Relaxed structures from a DFT study of Fe on Co's site at the basal ⟨a⟩ edge dislocation in Co (P63/mmc)

They can include metastable forms and reference structures, such as a clean host or a free molecule. Learned potentials proposed many of the starting structures, and made any amorphous part.

The defect in the dipole's cell (Co743Fe, net moment 1235.9 μB), relaxed in RPBE with the first 504 atoms held:
744
Lattice="39.1538 0 0 0.0682 24.4975 2.1788 0 0 8.7151" pbc="T T T"
Co 9.427 5.296 0.511
Co 12.111 5.293 0.528
Co 4.012 5.225 0.642
Co 6.728 5.303 0.561
Co 14.832 5.261 0.603
Co 19.924 0.987 0.742
Co 1.569 1.085 0.725
Co 17.309 1.12 0.718
Co 4.181 1.202 0.7
Co 14.694 1.227 0.691
Co 6.795 1.272 0.68
Co 9.428 1.291 0.673
Co 12.07 1.279 0.676
Co 25.227 4.828 0.71
Co 27.77 4.785 0.712
Co 30.311 4.782 0.713
Co 32.853 4.818 0.712
Co 22.678 4.904 0.705
Co 35.397 4.888 0.71
Co 20.113 5.01 0.694
Co 37.952 4.985 0.704
Co 1.378 5.101 0.686
Co 17.511 5.135 0.667
Co 27.724 0.73 0.791
Co 25.126 0.775 0.777
Co 22.529 0.862 0.76
Co 5.88 9.446 0.857
Co 10.704 9.447 0.927
Co 8.297 9.457 0.914
Co 13.114 9.45 0.887
Co 8.098 3.301 1.234
Co 10.758 3.294 1.22
Co 2.815 3.167 1.345
Co 16.056 3.208 1.316
Co 5.452 3.277 1.287
Co 13.414 3.287 1.257
Co 29.032 2.748 1.447
Co 23.881 2.838 1.432
Co 26.457 2.773 1.443
Co 31.605 2.765 1.446
Co 34.178 2.823 1.438
Co 21.295 2.939 1.408
Co 36.756 2.914 1.421
Co 0.197 3.033 1.391
Co 18.688 3.068 1.37
Co 26.546 6.84 1.409
Co 29.05 6.818 1.407
Co 31.555 6.834 1.409
Co 24.046 6.899 1.417
Co 34.058 6.886 1.416
Co 21.556 6.989 1.432
Co 36.555 6.968 1.428
Co 39.034 7.077 1.449
Co 24.162 10.996 1.392
Co 21.711 11.099 1.433
Co 21.816 15.221 1.413
Co 19.091 7.109 1.463
Co 2.326 7.209 1.496
Co 16.668 7.256 1.538
Co 19.27 11.233 1.478
Co 16.831 11.371 1.524
Co 19.377 15.364 1.459
Co 16.923 15.485 1.489
Co 7.018 15.61 1.521
Co 9.498 15.634 1.53
Co 11.977 15.621 1.527
Co 14.454 15.571 1.511
Co 4.726 7.351 1.606
Co 4.603 11.448 1.552
Co 7.053 11.51 1.598
Co 9.497 11.519 1.625
Co 11.937 11.513 1.614
Co 14.385 11.471 1.573
Co 7.105 7.394 1.748
Co 14.284 7.38 1.679
Co 9.499 7.357 1.81
Co 11.901 7.366 1.789
Co 8.084 5.301 2.708
Co 10.768 5.293 2.689
Co 13.466 5.29 2.739
Co 2.685 5.163 2.847
Co 16.184 5.202 2.819
Co 5.364 5.279 2.782
Co 24.104 8.946 2.848
Co 26.58 8.887 2.831
Co 24.179 13.047 2.793
Co 21.736 13.16 2.842
Co 21.909 17.282 2.842
Co 23.828 0.813 2.948
Co 21.228 0.921 2.93
Co 0.264 1.021 2.915
Co 2.875 1.147 2.892
Co 18.617 1.054 2.909
Co 5.487 1.244 2.867
Co 16.001 1.18 2.883
Co 8.109 1.286 2.854
Co 10.75 1.288 2.852
Co 13.384 1.26 2.861
Co 26.499 4.802 2.89
Co 29.041 4.779 2.891
Co 31.582 4.795 2.891
Co 34.124 4.849 2.89
Co 23.953 4.862 2.887
Co 36.673 4.933 2.886
Co 0.084 5.042 2.875
Co 21.398 4.954 2.88
Co 18.818 5.07 2.862
Co 21.639 9.041 2.872
Co 19.189 9.169 2.905
Co 2.234 9.27 2.934
Co 19.297 13.301 2.887
Co 16.854 13.429 2.932
Co 19.474 17.422 2.902
Co 17 17.535 2.927
Co 14.507 17.618 2.94
Co 6.996 17.656 2.944
Co 9.501 17.681 2.947
Co 12.005 17.668 2.946
Co 17.234 21.588 2.938
Co 4.356 21.657 2.92
Co 6.929 21.723 2.91
Co 12.077 21.736 2.91
Co 14.652 21.68 2.919
Co 9.502 21.751 2.907
Co 26.424 0.747 2.964
Co 16.754 9.315 2.956
Co 4.665 9.403 2.997
Co 14.325 9.43 3.032
Co 4.591 13.5 2.958
Co 14.402 13.522 2.971
Co 7.047 13.562 2.987
Co 9.499 13.581 2.998
Co 11.949 13.57 2.994
Co 22.46 21.324 3.022
Co 19.834 21.465 2.972
Co 9.501 9.449 3.107
Co 7.091 9.462 3.068
Co 11.908 9.45 3.091
Co 6.774 3.299 3.437
Co 9.428 3.297 3.399
Co 12.088 3.293 3.412
Co 1.503 3.099 3.549
Co 17.375 3.14 3.523
Co 4.133 3.23 3.496
Co 14.736 3.26 3.465
Co 25.169 2.801 3.617
Co 27.744 2.755 3.625
Co 30.319 2.752 3.626
Co 32.892 2.789 3.622
Co 22.59 2.884 3.6
Co 35.466 2.864 3.609
Co 19.995 3.001 3.57
Co 38.051 2.971 3.586
Co 27.798 6.824 3.586
Co 30.302 6.821 3.586
Co 22.799 6.94 3.602
Co 25.295 6.865 3.591
Co 32.807 6.855 3.591
Co 35.308 6.923 3.6
Co 20.319 7.046 3.622
Co 37.798 7.02 3.615
Co 1.109 7.141 3.646
Co 22.936 11.042 3.591
Co 25.389 10.961 3.555
Co 20.49 11.164 3.634
Co 23.031 15.149 3.56
Co 20.598 15.294 3.617
Co 15.861 19.616 3.647
Co 5.689 19.667 3.643
Co 8.231 19.712 3.642
Co 10.772 19.718 3.642
Co 13.314 19.685 3.644
Co 21.213 23.411 3.63
Co 18.601 23.545 3.607
Co 3.012 23.633 3.595
Co 5.606 23.722 3.579
Co 13.402 23.739 3.573
Co 15.998 23.662 3.589
Co 8.2 23.768 3.565
Co 10.802 23.773 3.561
Co 17.873 7.18 3.671
Co 3.531 7.281 3.721
Co 18.051 11.304 3.68
Co 3.38 11.396 3.708
Co 15.61 11.429 3.727
Co 18.152 15.428 3.654
Co 15.69 15.533 3.68
Co 5.779 15.585 3.692
Co 8.258 15.627 3.706
Co 10.738 15.632 3.709
Co 13.216 15.601 3.699
Co 23.664 19.266 3.73
Co 21.01 19.397 3.677
Co 18.421 19.517 3.656
Co 23.829 23.294 3.657
Co 15.473 7.331 3.782
Co 5.828 11.487 3.755
Co 8.277 11.519 3.794
Co 10.717 11.517 3.803
Co 13.16 11.499 3.775
Co 5.916 7.396 3.861
Co 13.095 7.382 3.925
Co 8.299 7.373 3.97
Co 10.701 7.354 3.988
Co 6.728 5.302 4.919
Co 9.427 5.296 4.868
Co 12.111 5.294 4.886
Co 14.694 1.227 5.049
Co 6.795 1.272 5.037
Co 9.428 1.291 5.031
Co 12.07 1.279 5.034
Co 1.378 5.101 5.043
Co 17.511 5.135 5.024
Co 4.011 5.226 4.999
Co 14.831 5.261 4.96
Co 25.342 8.911 5.017
Co 27.82 8.871 5.004
Co 22.87 8.989 5.038
Co 22.956 13.097 4.997
Co 20.517 13.23 5.044
Co 23.109 17.205 4.966
Co 27.724 0.73 5.149
Co 25.126 0.775 5.135
Co 22.529 0.862 5.118
Co 19.924 0.987 5.099
Co 1.569 1.085 5.083
Co 17.309 1.12 5.075
Co 4.181 1.202 5.058
Co 25.227 4.828 5.067
Co 27.77 4.785 5.07
Co 30.311 4.782 5.07
Co 32.853 4.818 5.07
Co 22.678 4.904 5.063
Co 35.397 4.888 5.068
Co 20.113 5.01 5.052
Co 37.952 4.985 5.061
Co 20.412 9.102 5.065
Co 1.014 9.201 5.09
Co 17.97 9.241 5.106
Co 3.45 9.34 5.14
Co 18.077 13.368 5.088
Co 15.628 13.481 5.131
Co 20.697 17.355 5.057
Co 18.241 17.482 5.096
Co 5.744 17.63 5.119
Co 13.257 17.647 5.123
Co 15.755 17.58 5.113
Co 8.248 17.673 5.125
Co 10.753 17.679 5.126
Co 18.531 21.53 5.132
Co 15.941 21.639 5.106
Co 5.642 21.695 5.093
Co 8.215 21.742 5.087
Co 10.789 21.749 5.087
Co 13.364 21.713 5.092
Co 5.88 9.446 5.214
Co 15.539 9.382 5.171
Co 13.114 9.45 5.245
Co 5.819 13.536 5.153
Co 8.274 13.576 5.174
Co 10.724 13.579 5.176
Co 13.175 13.552 5.164
Co 23.78 21.263 5.231
Co 21.144 21.395 5.174
Co 10.704 9.447 5.285
Co 8.297 9.457 5.272
Co 5.452 3.278 5.645
Co 8.099 3.301 5.591
Co 10.759 3.294 5.577
Co 13.414 3.287 5.615
Co 0.197 3.033 5.748
Co 18.688 3.068 5.727
Co 2.815 3.167 5.703
Co 16.056 3.208 5.674
Co 24.162 10.996 5.749
Co 6.902 23.75 5.75
Co 9.5 23.775 5.739
Co 12.103 23.761 5.744
Co 29.031 2.748 5.805
Co 23.881 2.838 5.789
Co 26.457 2.773 5.801
Co 31.605 2.765 5.803
Co 34.178 2.823 5.795
Co 21.295 2.939 5.766
Co 36.756 2.914 5.778
Co 26.546 6.84 5.767
Co 29.05 6.818 5.765
Co 31.555 6.834 5.767
Co 24.046 6.899 5.774
Co 34.058 6.886 5.774
Co 21.556 6.989 5.789
Co 36.555 6.968 5.786
Co 19.091 7.109 5.82
Co 39.034 7.077 5.806
Co 21.711 11.099 5.791
Co 19.27 11.233 5.835
Co 21.816 15.221 5.771
Co 19.377 15.364 5.816
Co 16.923 15.485 5.847
Co 19.71 19.459 5.843
Co 17.138 19.57 5.829
Co 6.96 19.694 5.821
Co 9.501 19.72 5.82
Co 12.043 19.706 5.822
Co 14.587 19.655 5.824
Co 22.522 23.348 5.822
Co 25.137 23.254 5.847
Co 19.906 23.478 5.797
Co 17.298 23.608 5.777
Co 4.309 23.683 5.766
Co 14.7 23.706 5.76
Co 2.326 7.209 5.854
Co 16.668 7.256 5.895
Co 4.603 11.448 5.91
Co 16.831 11.371 5.882
Co 14.385 11.471 5.93
Co 7.018 15.61 5.879
Co 9.498 15.634 5.888
Co 11.977 15.621 5.884
Co 14.454 15.571 5.869
Co 22.325 19.331 5.877
Co 4.726 7.352 5.964
Co 14.284 7.38 6.036
Co 7.053 11.51 5.956
Co 9.497 11.519 5.982
Co 11.937 11.513 5.972
Co 7.105 7.393 6.106
Co 11.901 7.366 6.147
Co 9.498 7.357 6.167
Co 10.768 5.293 7.047
Co 5.364 5.28 7.14
Co 8.084 5.301 7.065
Co 13.467 5.29 7.097
Co 2.875 1.147 7.249
Co 5.487 1.244 7.225
Co 16.001 1.18 7.24
Co 8.109 1.286 7.211
Co 10.75 1.288 7.21
Co 13.385 1.26 7.218
Co 26.499 4.802 7.247
Co 29.041 4.779 7.249
Co 31.582 4.795 7.249
Co 34.124 4.849 7.248
Co 23.953 4.862 7.244
Co 36.673 4.933 7.244
Co 0.084 5.042 7.233
Co 21.398 4.954 7.237
Co 18.818 5.07 7.22
Co 2.685 5.163 7.205
Co 16.184 5.202 7.176
Co 24.104 8.946 7.205
Co 26.58 8.887 7.188
Co 21.639 9.041 7.229
Co 24.179 13.047 7.151
Co 21.736 13.16 7.199
Co 19.297 13.3 7.245
Co 21.909 17.282 7.2
Co 26.424 0.747 7.322
Co 23.828 0.813 7.305
Co 21.228 0.921 7.288
Co 0.264 1.021 7.273
Co 18.617 1.054 7.266
Co 19.189 9.169 7.262
Co 2.234 9.27 7.291
Co 16.754 9.314 7.314
Co 16.854 13.429 7.289
Co 4.591 13.5 7.315
Co 14.402 13.522 7.328
Co 7.047 13.562 7.345
Co 19.474 17.422 7.259
Co 17.001 17.535 7.285
Co 14.507 17.618 7.297
Co 6.996 17.656 7.302
Co 9.501 17.681 7.305
Co 12.005 17.668 7.304
Co 19.834 21.465 7.33
Co 17.234 21.588 7.296
Co 4.356 21.658 7.278
Co 6.929 21.723 7.268
Co 12.077 21.736 7.267
Co 14.652 21.68 7.276
Co 9.502 21.751 7.265
Co 4.665 9.403 7.354
Co 14.325 9.43 7.389
Co 7.091 9.461 7.426
Co 11.908 9.45 7.449
Co 9.499 13.581 7.356
Co 11.949 13.57 7.351
Co 22.461 21.324 7.38
Co 9.501 9.449 7.464
Co 6.773 3.299 7.794
Co 9.428 3.296 7.756
Co 12.088 3.293 7.769
Co 14.736 3.26 7.823
Co 19.995 3.001 7.927
Co 38.051 2.971 7.944
Co 1.503 3.099 7.906
Co 17.375 3.14 7.881
Co 4.133 3.23 7.853
Co 27.798 6.824 7.944
Co 30.302 6.821 7.944
Co 25.295 6.865 7.948
Co 32.807 6.855 7.948
Co 22.936 11.042 7.948
Co 25.389 10.961 7.912
Co 23.031 15.149 7.917
Co 5.605 23.722 7.937
Co 13.402 23.739 7.93
Co 15.998 23.662 7.947
Co 8.2 23.768 7.922
Co 10.802 23.773 7.919
Co 25.169 2.801 7.975
Co 27.744 2.755 7.982
Co 30.319 2.752 7.983
Co 32.892 2.789 7.979
Co 22.59 2.884 7.958
Co 35.466 2.864 7.967
Co 22.799 6.94 7.959
Co 35.308 6.923 7.958
Co 20.319 7.046 7.98
Co 37.798 7.02 7.973
Co 1.109 7.141 8.003
Co 17.873 7.18 8.028
Co 20.49 11.164 7.992
Co 18.051 11.304 8.037
Co 20.598 15.294 7.975
Co 18.152 15.428 8.011
Co 15.69 15.532 8.037
Co 5.779 15.585 8.049
Co 21.01 19.397 8.035
Co 18.421 19.517 8.013
Co 15.861 19.616 8.005
Co 5.689 19.667 8
Co 8.231 19.712 7.999
Co 10.772 19.718 8
Co 13.314 19.685 8.001
Co 23.829 23.294 8.014
Co 21.214 23.411 7.987
Co 18.601 23.545 7.965
Co 3.012 23.633 7.953
Co 3.531 7.281 8.078
Co 15.473 7.33 8.139
Co 3.38 11.396 8.066
Co 15.61 11.429 8.085
Co 5.828 11.487 8.112
Co 13.16 11.5 8.132
Co 8.258 15.627 8.063
Co 10.738 15.632 8.067
Co 13.216 15.601 8.056
Co 23.664 19.265 8.088
Co 5.916 7.397 8.218
Co 8.276 11.519 8.152
Co 10.717 11.517 8.16
Co 8.298 7.372 8.327
Co 10.701 7.354 8.346
Co 13.095 7.382 8.282
Co 23.109 17.205 9.323
Co 25.342 8.911 9.374
Co 27.82 8.871 9.362
Co 22.87 8.989 9.395
Co 20.412 9.102 9.423
Co 1.014 9.201 9.448
Co 22.956 13.097 9.354
Co 20.517 13.23 9.401
Co 18.077 13.368 9.446
Co 20.697 17.355 9.415
Co 5.642 21.695 9.45
Co 8.215 21.742 9.444
Co 10.789 21.749 9.444
Co 13.364 21.713 9.449
Co 17.97 9.241 9.464
Co 3.45 9.34 9.498
Co 15.539 9.382 9.529
Co 5.819 13.536 9.511
Co 15.628 13.481 9.489
Co 8.274 13.576 9.531
Co 10.724 13.579 9.534
Co 13.175 13.551 9.521
Co 18.241 17.482 9.453
Co 5.744 17.63 9.477
Co 13.257 17.647 9.48
Co 15.755 17.58 9.471
Co 8.248 17.673 9.482
Co 10.753 17.679 9.484
Co 21.144 21.395 9.532
Co 18.531 21.53 9.49
Co 15.941 21.639 9.463
Co 23.78 21.263 9.588
Co 17.298 23.608 10.134
Co 4.309 23.683 10.124
Co 6.902 23.75 10.108
Co 14.7 23.706 10.117
Co 9.5 23.776 10.097
Co 12.103 23.761 10.102
Co 22.325 19.33 10.234
Co 19.71 19.459 10.2
Co 17.138 19.57 10.187
Co 6.96 19.694 10.178
Co 9.501 19.72 10.178
Co 12.043 19.706 10.179
Co 14.587 19.655 10.181
Co 22.522 23.348 10.18
Co 25.137 23.254 10.204
Co 19.906 23.478 10.154
Co 38.115 0.956 0.747
Co 30.326 0.727 0.792
Co 32.923 0.763 0.78
Co 35.516 0.841 0.764
Co 24.246 15.089 1.341
Co 26.615 10.937 1.364
Co 29.066 10.919 1.355
Co 31.516 10.928 1.361
Co 33.972 10.977 1.386
Co 36.426 11.072 1.426
Co 36.327 15.198 1.411
Co 38.872 11.199 1.466
Co 2.159 11.333 1.508
Co 38.773 15.33 1.454
Co 2.073 15.454 1.483
Co 4.541 15.549 1.504
Co 29.081 17.146 2.537
Co 26.682 17.122 2.583
Co 31.479 17.121 2.566
Co 26.629 12.99 2.747
Co 29.07 12.981 2.727
Co 31.511 12.98 2.743
Co 24.3 17.138 2.715
Fe 33.883 17.156 2.685
Co 29.059 8.865 2.823
Co 31.538 8.88 2.829
Co 34.017 8.929 2.845
Co 33.964 13.029 2.786
Co 36.411 13.13 2.835
Co 36.266 17.253 2.841
Co 36.814 0.896 2.935
Co 36.489 9.017 2.867
Co 38.946 9.134 2.893
Co 38.85 13.265 2.879
Co 2.139 13.396 2.919
Co 38.689 17.39 2.899
Co 2.003 17.506 2.924
Co 4.494 17.596 2.936
Co 1.773 21.558 2.942
Co 29.024 0.724 2.973
Co 31.625 0.74 2.966
Co 34.219 0.797 2.951
Co 35.7 21.302 3.026
Co 38.326 21.434 2.977
Co 25.1 21.222 3.08
Co 27.75 21.205 3.126
Co 30.41 21.201 3.129
Co 33.062 21.212 3.084
Co 30.281 15.049 3.426
Co 27.873 15.05 3.43
Co 27.841 10.924 3.536
Co 30.29 10.919 3.535
Co 32.744 10.948 3.55
Co 32.691 15.024 3.478
Co 25.46 15.054 3.482
Co 35.2 11.019 3.584
Co 37.651 11.132 3.625
Co 35.121 15.109 3.559
Co 37.555 15.26 3.613
Co 0.847 15.395 3.648
Co 3.142 19.59 3.647
Co 36.954 23.383 3.637
Co 0.41 23.511 3.614
Co 0.94 11.265 3.665
Co 3.306 15.506 3.673
Co 37.143 19.371 3.683
Co 0.582 19.487 3.657
Co 26.447 23.228 3.675
Co 29.085 23.209 3.681
Co 31.723 23.221 3.677
Co 34.341 23.276 3.662
Co 26.386 19.204 3.808
Co 29.075 19.205 3.843
Co 31.771 19.192 3.807
Co 34.478 19.259 3.757
Co 27.881 17.14 4.729
Co 30.29 17.137 4.72
Co 25.491 17.111 4.817
Co 32.686 17.105 4.806
Co 25.405 13.011 4.947
Co 27.851 12.983 4.911
Co 30.291 12.98 4.909
Co 32.737 12.996 4.943
Co 30.298 8.868 5.003
Co 32.778 8.9 5.015
Co 35.255 8.969 5.034
Co 35.189 13.071 4.991
Co 37.63 13.196 5.036
Co 35.069 17.178 4.972
Co 30.325 0.728 5.149
Co 32.923 0.763 5.138
Co 35.516 0.841 5.122
Co 38.115 0.956 5.104
Co 37.719 9.072 5.058
Co 0.917 13.332 5.078
Co 3.364 13.452 5.117
Co 37.472 17.323 5.054
Co 0.766 17.451 5.094
Co 3.247 17.555 5.109
Co 0.475 21.498 5.137
Co 3.066 21.612 5.109
Co 34.381 21.248 5.24
Co 37.016 21.367 5.179
Co 26.422 21.207 5.286
Co 29.079 21.205 5.311
Co 31.737 21.2 5.288
Co 26.669 15.046 5.63
Co 31.484 15.04 5.624
Co 29.077 15.053 5.6
Co 26.615 10.937 5.722
Co 29.066 10.919 5.713
Co 31.516 10.928 5.719
Co 33.972 10.977 5.744
Co 24.246 15.089 5.699
Co 33.908 15.068 5.69
Co 36.427 11.071 5.783
Co 38.873 11.198 5.824
Co 36.341 15.19 5.765
Co 38.778 15.33 5.812
Co 2.075 15.454 5.841
Co 38.446 19.43 5.846
Co 1.865 19.542 5.83
Co 4.417 19.632 5.823
Co 33.032 23.241 5.85
Co 35.648 23.326 5.829
Co 38.26 23.446 5.804
Co 1.712 23.574 5.783
Co 2.16 11.332 5.865
Co 4.542 15.549 5.862
Co 25.025 19.218 5.949
Co 35.831 19.307 5.886
Co 27.764 23.214 5.858
Co 30.406 23.211 5.859
Co 27.734 19.206 6.012
Co 30.412 19.202 6.011
Co 33.119 19.206 5.958
Co 26.681 17.123 6.939
Co 29.082 17.146 6.894
Co 31.484 17.12 6.927
Co 26.629 12.991 7.105
Co 29.071 12.982 7.084
Co 31.512 12.982 7.101
Co 33.963 13.027 7.144
Co 24.301 17.137 7.072
Co 33.864 17.118 7.054
Co 29.059 8.865 7.181
Co 31.538 8.879 7.187
Co 34.017 8.93 7.203
Co 36.489 9.017 7.224
Co 36.409 13.13 7.192
Co 38.849 13.265 7.237
Co 36.257 17.249 7.187
Co 29.025 0.725 7.33
Co 31.625 0.74 7.323
Co 34.219 0.797 7.308
Co 36.814 0.895 7.292
Co 38.946 9.134 7.251
Co 2.139 13.396 7.276
Co 38.686 17.39 7.257
Co 2.002 17.506 7.282
Co 4.494 17.596 7.294
Co 38.324 21.432 7.336
Co 1.773 21.558 7.3
Co 25.1 21.222 7.438
Co 33.058 21.212 7.444
Co 35.7 21.3 7.386
Co 27.749 21.206 7.483
Co 30.406 21.205 7.483
Co 30.281 15.049 7.785
Co 32.693 15.042 7.83
Co 25.46 15.054 7.84
Co 27.873 15.05 7.787
Co 27.841 10.924 7.894
Co 30.29 10.921 7.893
Co 32.744 10.947 7.907
Co 35.2 11.02 7.941
Co 35.12 15.121 7.906
Co 37.651 11.133 7.983
Co 0.94 11.265 8.022
Co 37.553 15.261 7.971
Co 0.846 15.395 8.006
Co 3.306 15.506 8.031
Co 37.139 19.366 8.042
Co 0.581 19.487 8.015
Co 3.142 19.59 8.005
Co 26.447 23.228 8.033
Co 29.084 23.21 8.039
Co 31.722 23.222 8.034
Co 34.341 23.276 8.019
Co 36.954 23.382 7.995
Co 0.41 23.511 7.972
Co 34.478 19.248 8.089
Co 26.385 19.204 8.166
Co 29.071 19.207 8.2
Co 31.745 19.203 8.163
Co 27.876 17.139 9.085
Co 30.279 17.141 9.079
Co 32.662 17.108 9.139
Co 25.49 17.112 9.176
Co 25.405 13.011 9.305
Co 27.851 12.983 9.269
Co 30.291 12.981 9.267
Co 32.736 12.997 9.299
Co 35.188 13.072 9.346
Co 35.052 17.182 9.292
Co 30.298 8.867 9.361
Co 32.778 8.9 9.372
Co 35.254 8.97 9.392
Co 37.719 9.073 9.416
Co 37.627 13.201 9.395
Co 0.916 13.332 9.435
Co 37.462 17.322 9.411
Co 3.364 13.452 9.475
Co 0.762 17.451 9.45
Co 3.246 17.555 9.467
Co 37.013 21.361 9.539
Co 0.474 21.497 9.494
Co 3.066 21.611 9.466
Co 26.423 21.206 9.644
Co 31.734 21.207 9.644
Co 34.383 21.247 9.592
Co 29.079 21.205 9.67
Co 26.669 15.046 9.988
Co 31.487 15.045 9.981
Co 29.077 15.052 9.958
Co 33.899 15.056 10.044
Co 1.712 23.574 10.14
Co 35.809 19.294 10.248
Co 38.441 19.427 10.204
Co 1.864 19.541 10.187
Co 4.416 19.632 10.18
Co 27.764 23.214 10.216
Co 30.404 23.212 10.218
Co 33.034 23.242 10.207
Co 35.648 23.324 10.186
Co 38.259 23.445 10.161
Co 25.025 19.218 10.307
Co 33.097 19.223 10.3
Co 27.733 19.205 10.37
Co 30.416 19.204 10.37
